Relaxed crystal structures

HfZr3Si8 (Pmm2), relaxed in r2SCAN:
{"group": "Pmm2", "cell": {"a": 3.68, "b": 3.66, "c": 14.801}, "sites": [["Hf", "1a", 0, 0, 0.104], ["Zr", "1b", 0, 0.5, 0.8938], ["Zr", "1c", 0.5, 0, 0.6042], ["Zr", "1d", 0.5, 0.5, 0.3906], ["Si", "1a", 0, 0, 0.7488], ["Si", "1b", 0, 0.5, 0.2464], ["Si", "1c", 0.5, 0, 0.2458], ["Si", "1d", 0.5, 0.5, 0.7492], ["Si", "1a", 0, 0, 0.4459], ["Si", "1b", 0, 0.5, 0.5496], ["Si", "1c", 0.5, 0, 0.9483], ["Si", "1d", 0.5, 0.5, 0.0529]]}

Co3CuSi8 (Pm-3m), relaxed in r2SCAN:
{"group": "Pm-3m", "cell": {"a": 5.353}, "sites": [["Cu", "1a", 0, 0, 0], ["Co", "3c", 0, 0.5, 0.5], ["Si", "8g", 0.2556, 0.2556, 0.2556]]}

FeNi3Si8 (Pm-3m), relaxed in r2SCAN:
{"group": "Pm-3m", "cell": {"a": 5.35}, "sites": [["Fe", "1a", 0, 0, 0], ["Ni", "3c", 0, 0.5, 0.5], ["Si", "8g", 0.2469, 0.2469, 0.2469]]}

CoNi3Si8 (P4/mmm), relaxed in r2SCAN:
{"group": "P4/mmm", "cell": {"a": 3.784, "c": 10.69}, "sites": [["Co", "1a", 0, 0, 0], ["Ni", "1b", 0, 0, 0.5], ["Ni", "2h", 0.5, 0.5, 0.2518], ["Si", "4i", 0, 0.5, 0.1219], ["Si", "4i", 0, 0.5, 0.3741]]}

Co3CuSi8 (P4/mmm), relaxed in r2SCAN:
{"group": "P4/mmm", "cell": {"a": 3.785, "c": 10.748}, "sites": [["Cu", "1a", 0, 0, 0], ["Co", "1b", 0, 0, 0.5], ["Co", "2h", 0.5, 0.5, 0.2489], ["Si", "4i", 0, 0.5, 0.1341], ["Si", "4i", 0, 0.5, 0.3781]]}

Fe3CoSi8 (C2/m), relaxed in r2SCAN:
{"group": "C2/m", "cell": {"a": 7.692, "b": 9.936, "c": 7.763, "beta": 90.51}, "sites": [["Co", "4i", 0.8008, 0, 0.1936], ["Fe", "4i", 0.6987, 0, 0.69], ["Fe", "4g", 0, 0.2237, 0], ["Fe", "4h", 0, 0.2823, 0.5], ["Si", "8j", 0.2697, 0.128, 0.0458], ["Si", "8j", 0.2267, 0.1286, 0.5452], ["Si", "8j", 0.0392, 0.3734, 0.2283], ["Si", "8j", 0.4593, 0.3721, 0.7301]]}

CaY3Si8 (P-4m2), relaxed in r2SCAN:
{"group": "P-4m2", "cell": {"a": 4.217, "c": 13.266}, "sites": [["Ca", "1a", 0, 0, 0], ["Y", "1c", 0.5, 0.5, 0.5], ["Y", "2g", 0, 0.5, 0.2504], ["Si", "2e", 0, 0, 0.4139], ["Si", "2f", 0.5, 0.5, 0.0874], ["Si", "2g", 0, 0.5, 0.6631], ["Si", "2g", 0, 0.5, 0.8347]]}
